Relaxed point defects in CdZn2Se3 (Cc)

Each is one defect in a periodic cell, named by the atoms that it adds and removes. Nearby atoms may have rearranged, and its site needn't be the most stable one. Unless it was free, the lattice is the bulk crystal's, which may come from another functional.

Na in place of one Cd atom (Cd15NaSe48Zn32, charge -1), relaxed in r2SCAN+rVV10:
96
Lattice="4.6385 0 -13.3384 -14.1674 0 -0.0128 -7.0837 12.3156 -0.0064" pbc="T T T"
Zn -6.011 3.039 -13.345
Zn 1.075 2.999 -13.34
Zn -2.458 5.137 -13.328
Zn -9.547 9.171 -13.328
Zn -2.411 9.177 -13.342
Zn -13.093 11.275 -13.346
Se -5.887 2.931 -10.874
Se 1.195 2.938 -10.868
Se -9.639 5.157 -10.888
Se -2.544 5.161 -10.877
Se -9.435 9.092 -10.871
Se -2.362 9.096 -10.868
Se -13.167 11.32 -10.884
Se -6.086 11.307 -10.892
Se -9.46 1.174 -10.743
Se -2.375 1.162 -10.724
Se -13.012 7.324 -10.731
Se -5.929 7.314 -10.725
Zn -7.19 1.03 -9.997
Zn -0.052 1.023 -10
Zn -10.661 3.103 -9.99
Zn -3.606 3.142 -9.999
Cd -7.153 5.079 -10.032
Cd -0.054 5.085 -10.015
Zn -10.689 7.176 -10.005
Zn -3.608 7.19 -9.995
Zn -14.239 9.308 -10.007
Zn -7.14 9.304 -9.996
Cd -10.687 11.251 -10.024
Cd -3.579 11.3 -10.04
Se -10.789 7.171 -7.554
Se -7.251 1.005 -7.539
Se -0.158 1.006 -7.545
Se -10.602 3.231 -7.528
Se -3.498 3.225 -7.54
Se -3.709 7.157 -7.544
Se -14.14 9.38 -7.542
Se -7.053 9.379 -7.536
Se -14.168 5.003 -7.4
Se -7.085 4.995 -7.397
Se -17.715 11.15 -7.415
Se -10.613 11.157 -7.398
Cd -11.84 1.062 -6.674
Cd -4.766 1.069 -6.706
Zn -11.848 5.144 -6.668
Zn -4.766 5.127 -6.66
Cd -15.392 7.225 -6.683
Cd -8.303 7.223 -6.681
Zn -11.847 9.186 -6.661
Zn -4.761 9.18 -6.654
Zn -15.403 11.294 -6.669
Zn -8.313 3.02 -6.649
Zn -1.212 3.019 -6.634
Zn -8.297 11.297 -6.647
Se -8.23 2.946 -4.193
Se -1.125 2.926 -4.187
Se -11.948 5.175 -4.232
Se -4.86 5.153 -4.211
Se -11.755 9.103 -4.205
Se -4.676 9.092 -4.206
Se -15.499 11.312 -4.218
Se -8.401 11.326 -4.208
Se -11.799 1.158 -4.056
Se -4.731 1.165 -4.091
Se -15.333 7.313 -4.061
Se -8.246 7.323 -4.059
Zn -9.484 1.025 -3.32
Zn -2.426 1.026 -3.303
Zn -5.933 3.139 -3.322
Zn -12.987 3.16 -3.288
Cd -9.478 5.106 -3.332
Cd -2.374 5.075 -3.325
Zn -13.011 7.188 -3.328
Zn -5.924 7.182 -3.325
Zn -16.558 9.291 -3.327
Zn -9.46 9.313 -3.319
Cd -5.923 11.242 -3.283
Cd -13.013 11.26 -3.345
Se -9.573 1.004 -0.872
Se -2.597 0.995 -0.902
Se -5.858 3.231 -0.868
Se -12.886 3.276 -0.883
Se -6.027 7.137 -0.882
Se -13.114 7.183 -0.884
Se -16.459 9.363 -0.873
Se -9.37 9.383 -0.865
Se -16.486 4.992 -0.718
Se -9.399 5.018 -0.714
Se -20.011 11.114 -0.715
Se -12.982 11.142 -0.726
Na -14.22 1.075 -0.096
Cd -7.087 1.067 -0.016
Zn -14.142 5.127 -0.013
Cd -17.713 7.212 -0.023
Cd -10.63 7.239 -0.02
Zn -10.659 11.303 -0.018

Ag in place of one Cd atom (AgCd7Se24Zn16, charge +3), loosely relaxed in r2SCAN+rVV10:
48
Lattice="-5.8611 6.1578 6.666 -5.8611 -6.1578 6.666 8.3063 6.1578 6.6788" pbc="T T T"
Se 0.081 1.136 2.723
Cd -1.116 -1.119 3.326
Se -1.081 3.153 5.746
Se -4.783 0.853 5.793
Se -4.544 4.774 5.936
Se 2.487 5.046 5.87
Se -1.092 -1.18 5.973
Zn 1.216 3.064 6.487
Cd -2.313 1.044 6.724
Zn -5.772 2.862 6.733
Zn -2.261 5.052 6.653
Ag -5.75 -5.658 6.96
Zn 4.583 4.745 6.953
Se 1.238 3.079 8.929
Se -5.994 -1.007 9.092
Se -2.43 5.113 9.093
Se -2.215 -3.225 9.244
Se -5.737 2.897 9.173
Se -2.183 1.167 9.35
Se 4.639 5.113 9.303
Se 1.288 7.386 9.3
Cd -3.487 -1.021 9.885
Zn 0.183 1.146 9.892
Zn -7.029 -3.027 9.952
Zn -7.031 1.023 9.978
Zn -3.448 3.116 10.034
Zn 3.405 3.107 9.997
Cd 0.051 5.181 9.965
Zn -3.438 7.112 9.979
Zn 3.593 7.218 10.024
Se 0.572 1.665 12.329
Se -7.099 0.926 12.441
Se 2.76 2.887 12.391
Se -3.62 7.159 12.432
Se -3.363 3.206 12.487
Se 0.256 9.483 12.526
Se -0.067 5.303 12.585
Zn -1.082 3.274 13.337
Zn 2.217 5.15 13.32
Cd -4.594 1.056 13.353
Zn -4.606 5.128 13.366
Cd -1.194 7.466 13.417
Zn -7.647 2.916 13.58
Se -1 2.925 15.773
Se -4.71 5.193 15.829
Se -1.086 7.361 16.04
Cd -2.214 5.084 16.645
Zn -5.775 3.192 16.741

Ag in place of one Cd atom (AgCd7Se24Zn16, charge +2, atomic moments summing to 0.7 μB), loosely relaxed in r2SCAN+rVV10:
48
Lattice="-5.8611 6.1578 6.666 -5.8611 -6.1578 6.666 8.3063 6.1578 6.6788" pbc="T T T"
Se 0.064 1.145 2.737
Cd -1.109 -1.125 3.315
Se -1.092 3.168 5.747
Se -4.773 0.848 5.796
Se -4.547 4.767 5.89
Se 2.489 5.044 5.865
Se -1.097 -1.19 5.964
Zn 1.199 3.063 6.488
Cd -2.303 1.047 6.722
Zn -5.764 2.868 6.726
Zn -2.293 5.055 6.67
Ag -5.762 -5.7 6.987
Zn 4.582 4.747 6.952
Se 1.247 3.084 8.922
Se -5.985 -1.008 9.09
Se -2.43 5.129 9.102
Se -2.225 -3.233 9.24
Se -5.732 2.887 9.166
Se -2.172 1.174 9.348
Se 4.641 5.114 9.301
Se 1.286 7.391 9.3
Cd -3.481 -1.015 9.88
Zn 0.192 1.158 9.898
Zn -7.045 -3.016 9.963
Zn -7.031 1.019 9.987
Zn -3.445 3.124 10.029
Zn 3.403 3.108 10.004
Cd 0.049 5.179 9.967
Zn -3.463 7.113 10.008
Zn 3.59 7.221 10.03
Se 0.591 1.67 12.326
Se -7.091 0.919 12.45
Se 2.774 2.874 12.399
Se -3.362 3.211 12.478
Se -3.608 7.162 12.453
Se 0.257 9.486 12.52
Se -0.059 5.304 12.584
Zn -1.076 3.268 13.328
Zn 2.217 5.14 13.317
Cd -4.587 1.059 13.355
Zn -4.611 5.13 13.367
Cd -1.188 7.467 13.427
Zn -7.642 2.911 13.582
Se -1 2.917 15.752
Se -4.718 5.199 15.821
Se -1.079 7.366 16.043
Cd -2.218 5.079 16.621
Zn -5.783 3.199 16.737

Ag in place of one Cd atom (AgCd15Se48Zn32, charge -1), relaxed in r2SCAN+rVV10:
96
Lattice="4.6385 0 -13.3384 -14.1674 0 -0.0128 -7.0837 12.3156 -0.0064" pbc="T T T"
Zn -2.446 5.14 -13.342
Zn -9.526 9.179 -13.324
Se -5.891 2.932 -10.885
Se 1.198 2.932 -10.872
Se -9.635 5.149 -10.901
Se -2.544 5.147 -10.887
Se -9.432 9.094 -10.868
Se -2.359 9.091 -10.875
Se -13.175 11.314 -10.897
Se -6.08 11.305 -10.898
Se -9.462 1.174 -10.775
Se -2.377 1.156 -10.725
Se -13.013 7.319 -10.733
Se -5.928 7.312 -10.727
Cd -3.573 11.297 -10.051
Zn -7.191 1.026 -10.017
Zn -0.051 1.014 -10.008
Zn -10.661 3.104 -9.997
Zn -3.612 3.13 -9.997
Cd -7.154 5.08 -10.036
Cd -0.056 5.079 -10.022
Zn -10.688 7.168 -10.021
Zn -3.601 7.176 -10.011
Zn -14.239 9.301 -10.005
Zn -7.134 9.305 -9.996
Cd -10.697 11.25 -10.026
Se -0.162 1.007 -7.552
Se -10.791 7.175 -7.564
Se -3.708 7.165 -7.555
Se -7.245 1.01 -7.55
Se -10.596 3.231 -7.531
Se -3.504 3.224 -7.538
Se -14.136 9.381 -7.54
Se -7.051 9.381 -7.535
Se -14.171 5.003 -7.405
Se -7.086 5.001 -7.401
Se -17.712 11.155 -7.421
Se -10.62 11.161 -7.398
Cd -11.842 1.064 -6.68
Cd -4.767 1.07 -6.678
Zn -11.849 5.148 -6.676
Zn -4.766 5.14 -6.672
Cd -15.393 7.225 -6.685
Cd -8.309 7.225 -6.681
Zn -11.844 9.187 -6.651
Zn -15.4 11.303 -6.677
Zn -8.303 11.299 -6.653
Zn -8.305 3.022 -6.646
Zn -1.215 3.02 -6.633
Zn -4.758 9.188 -6.647
Se -8.213 2.939 -4.19
Se -1.121 2.928 -4.189
Se -4.859 5.144 -4.218
Se -11.948 5.167 -4.233
Se -11.75 9.098 -4.197
Se -4.667 9.093 -4.198
Se -15.493 11.309 -4.222
Se -8.4 11.315 -4.212
Se -11.788 1.154 -4.061
Se -4.705 1.158 -4.061
Se -15.326 7.31 -4.062
Se -8.243 7.317 -4.059
Zn -9.474 1.02 -3.318
Zn -2.389 1.018 -3.284
Zn -12.992 3.145 -3.297
Zn -5.92 3.13 -3.305
Cd -9.473 5.096 -3.339
Cd -2.375 5.078 -3.329
Zn -13.005 7.181 -3.322
Zn -5.917 7.173 -3.334
Zn -16.545 9.288 -3.316
Zn -9.455 9.304 -3.307
Cd -5.924 11.25 -3.286
Cd -13.009 11.256 -3.344
Se -9.572 1.005 -0.876
Se -2.473 0.997 -0.872
Se -12.916 3.212 -0.879
Se -5.834 3.223 -0.858
Se -13.111 7.17 -0.879
Se -6.018 7.15 -0.888
Se -16.448 9.373 -0.866
Se -9.366 9.38 -0.861
Se -16.483 4.994 -0.723
Se -9.398 5.012 -0.72
Se -20.04 11.169 -0.712
Se -12.955 11.154 -0.724
Ag -14.173 1.077 -0.054
Cd -7.089 1.066 -0.014
Zn -10.66 3.036 -0.018
Zn -3.525 2.981 -0.008
Zn -14.14 5.098 -0.025
Cd -17.705 7.217 -0.024
Cd -10.628 7.233 -0.018
Zn -7.047 9.195 -0.011
Zn -17.747 11.284 -0.025
Zn -10.624 11.324 -0.025

Ag in place of one Cd atom (AgCd15Se48Zn32, atomic moments summing to 0.7 μB), relaxed in r2SCAN+rVV10:
96
Lattice="4.6385 0 -13.3384 -14.1674 0 -0.0128 -7.0837 12.3156 -0.0064" pbc="T T T"
Zn -5.999 3.026 -13.338
Zn 1.102 2.984 -13.338
Zn -9.526 5.117 -13.345
Zn -9.534 9.169 -13.326
Se -5.878 2.934 -10.877
Se 1.197 2.93 -10.873
Se -9.627 5.153 -10.894
Se -2.542 5.153 -10.894
Se -9.429 9.087 -10.871
Se -2.345 9.097 -10.887
Se -13.159 11.307 -10.902
Se -6.083 11.308 -10.899
Se -9.43 1.184 -10.786
Se -2.376 1.155 -10.729
Se -13.007 7.311 -10.744
Se -5.924 7.316 -10.73
Cd -3.582 11.284 -10.072
Zn -7.148 1.016 -10.02
Zn -0.058 1.016 -10.001
Zn -10.669 3.114 -10.017
Zn -3.595 3.134 -9.989
Cd -7.145 5.085 -10.031
Cd -0.058 5.084 -10.015
Zn -10.691 7.171 -10.012
Zn -3.6 7.179 -10.014
Zn -14.222 9.293 -10.013
Zn -7.138 9.298 -9.988
Cd -10.684 11.248 -10.021
Se -7.239 1.012 -7.564
Se -10.791 7.166 -7.557
Se -3.704 7.172 -7.562
Se -14.132 9.383 -7.553
Se -0.168 1.006 -7.548
Se -10.592 3.223 -7.55
Se -3.502 3.227 -7.536
Se -7.052 9.384 -7.535
Se -14.169 5.001 -7.4
Se -7.079 5.005 -7.405
Se -17.701 11.173 -7.445
Se -10.62 11.158 -7.397
Cd -11.851 1.068 -6.689
Cd -4.761 1.07 -6.687
Zn -8.299 3.023 -6.671
Zn -11.851 5.137 -6.673
Zn -4.761 5.145 -6.677
Cd -15.39 7.23 -6.697
Cd -8.307 7.224 -6.688
Zn -11.845 9.184 -6.658
Zn -4.755 9.198 -6.67
Zn -15.387 11.306 -6.693
Zn -8.307 11.298 -6.656
Zn -1.216 3.021 -6.635
Se -8.207 2.934 -4.215
Se -1.127 2.925 -4.186
Se -11.947 5.137 -4.217
Se -4.859 5.148 -4.226
Se -11.748 9.087 -4.205
Se -4.661 9.101 -4.217
Se -15.484 11.305 -4.242
Se -8.407 11.313 -4.212
Se -11.783 1.151 -4.068
Se -4.701 1.155 -4.07
Se -15.322 7.307 -4.074
Se -8.238 7.318 -4.067
Cd -9.455 5.091 -3.361
Cd -13.002 11.251 -3.354
Zn -9.46 1.014 -3.343
Zn -2.392 1.016 -3.291
Zn -13.008 3.116 -3.296
Zn -5.915 3.128 -3.324
Cd -2.379 5.086 -3.336
Zn -13.004 7.17 -3.343
Zn -5.913 7.177 -3.349
Zn -16.537 9.288 -3.34
Zn -9.457 9.296 -3.313
Cd -5.928 11.247 -3.314
Se -9.563 1.008 -0.894
Se -2.465 0.998 -0.873
Se -5.834 3.224 -0.873
Se -13.108 7.155 -0.892
Se -6.022 7.161 -0.899
Se -16.452 9.376 -0.883
Se -9.367 9.381 -0.866
Se -12.918 3.206 -0.846
Se -16.489 4.989 -0.729
Se -9.407 5.008 -0.736
Se -12.954 11.144 -0.733
Se -20.031 11.186 -0.725
Ag -14.175 1.076 -0.043
Cd -7.084 1.064 -0.017
Zn -7.087 5.14 -0.009
Cd -17.705 7.218 -0.032
Cd -10.627 7.232 -0.015
Zn -7.056 9.199 -0.016
Zn -17.73 11.292 -0.023
Zn -10.629 11.312 -0.023
